Relaxed surfaces of Ta5Al3C (P63/mcm)

Miller indices refer to the conventional cell with roughly a = 7.8 Å, c = 5.4 Å. A slab's termination, or an adsorbate's site, needn't be the most stable one. Unless it was free, the lattice is the bulk crystal's, which may come from another functional.

A (10-10) slab (12 Al, 4 C and 20 Ta atoms), relaxed in RPBE:
36
Lattice="5.3711 0 0 0 7.8393 0 0 0 27.2382" pbc="T T F"
Al 4.028 1.524 7.369
Al 1.343 6.316 7.369
Ta 0 3.92 7.963
Ta 2.686 3.92 7.963
Ta 1.343 0.946 8.725
Ta 4.028 6.893 8.725
C 0 0 10.225
C 2.686 0 10.225
Ta 4.028 1.812 10.22
Al 1.343 3.217 10.216
Al 4.028 4.623 10.216
Ta 1.343 6.027 10.22
Ta 1.343 0.903 11.795
Ta 4.028 6.936 11.795
Ta 0 3.92 12.481
Ta 2.686 3.92 12.481
Al 4.028 1.603 12.999
Al 1.343 6.236 12.999
Al 1.343 2.317 14.239
Al 4.028 5.523 14.239
Ta 0 0 14.757
Ta 2.686 0 14.757
Ta 4.028 3.017 15.443
Ta 1.343 4.823 15.443
Al 4.028 0.703 17.022
Ta 1.343 2.107 17.018
C 0 3.92 17.013
C 2.686 3.92 17.013
Ta 4.028 5.732 17.018
Al 1.343 7.136 17.022
Ta 4.028 2.973 18.513
Ta 1.343 4.866 18.513
Ta 0 0 19.275
Ta 2.686 0 19.275
Al 1.343 2.396 19.87
Al 4.028 5.443 19.87

A (10-10) slab with F added as an adsorbate (12 Al, 4 C, 1 F and 20 Ta atoms), relaxed in RPBE with the first 24 atoms held:
37
Lattice="5.3711 0 0 0 7.8393 0 0 0 27.2382" pbc="T T F"
Al 4.028 1.524 6.119
Al 1.343 6.316 6.119
Ta 0 3.92 6.713
Ta 2.686 3.92 6.713
Ta 1.343 0.946 7.475
Ta 4.028 6.893 7.475
C 0 0 8.975
C 2.686 0 8.975
Ta 4.028 1.812 8.97
Al 1.343 3.217 8.966
Al 4.028 4.623 8.966
Ta 1.343 6.027 8.97
Ta 1.343 0.903 10.545
Ta 4.028 6.936 10.545
Ta 0 3.92 11.231
Ta 2.686 3.92 11.231
Al 4.028 1.603 11.749
Al 1.343 6.236 11.749
Al 1.343 2.317 12.989
Al 4.028 5.523 12.989
Ta 0 0 13.507
Ta 2.686 0 13.507
Ta 4.028 3.017 14.193
Ta 1.343 4.823 14.193
Ta 1.343 2.108 15.715
C 2.695 3.911 15.74
C 5.362 3.911 15.74
Al 4.028 0.668 15.825
Ta 4.028 5.732 15.751
Al 1.343 7.15 15.817
Ta 1.343 4.818 17.221
Ta 4.028 2.937 17.262
Ta 0.016 7.805 18.149
Ta 2.67 7.805 18.149
Al 1.343 2.44 18.517
Al 4.028 5.38 18.578
F 1.343 7.443 19.827

A (10-10) slab with F added as an adsorbate (12 Al, 4 C, 1 F and 20 Ta atoms), relaxed in RPBE with the first 24 atoms held:
37
Lattice="5.3711 0 0 0 7.8393 0 0 0 27.2382" pbc="T T F"
Al 4.028 1.524 6.119
Al 1.343 6.316 6.119
Ta 0 3.92 6.713
Ta 2.686 3.92 6.713
Ta 1.343 0.946 7.475
Ta 4.028 6.893 7.475
C 0 0 8.975
C 2.686 0 8.975
Ta 4.028 1.812 8.97
Al 1.343 3.217 8.966
Al 4.028 4.623 8.966
Ta 1.343 6.027 8.97
Ta 1.343 0.903 10.545
Ta 4.028 6.936 10.545
Ta 0 3.92 11.231
Ta 2.686 3.92 11.231
Al 4.028 1.603 11.749
Al 1.343 6.236 11.749
Al 1.343 2.317 12.989
Al 4.028 5.523 12.989
Ta 0 0 13.507
Ta 2.686 0 13.507
Ta 4.028 3.017 14.193
Ta 1.343 4.823 14.193
Ta 1.376 2.12 15.733
C 0 3.92 15.736
C 2.686 3.92 15.747
Ta 3.995 5.719 15.733
Al 4.079 0.689 15.812
Al 1.292 7.15 15.812
Ta 4.034 2.978 17.248
Ta 1.337 4.861 17.248
Ta 2.686 0 18.021
Ta 0 0 18.333
Al 1.435 2.447 18.554
Al 3.936 5.392 18.554
F 0 0 20.253
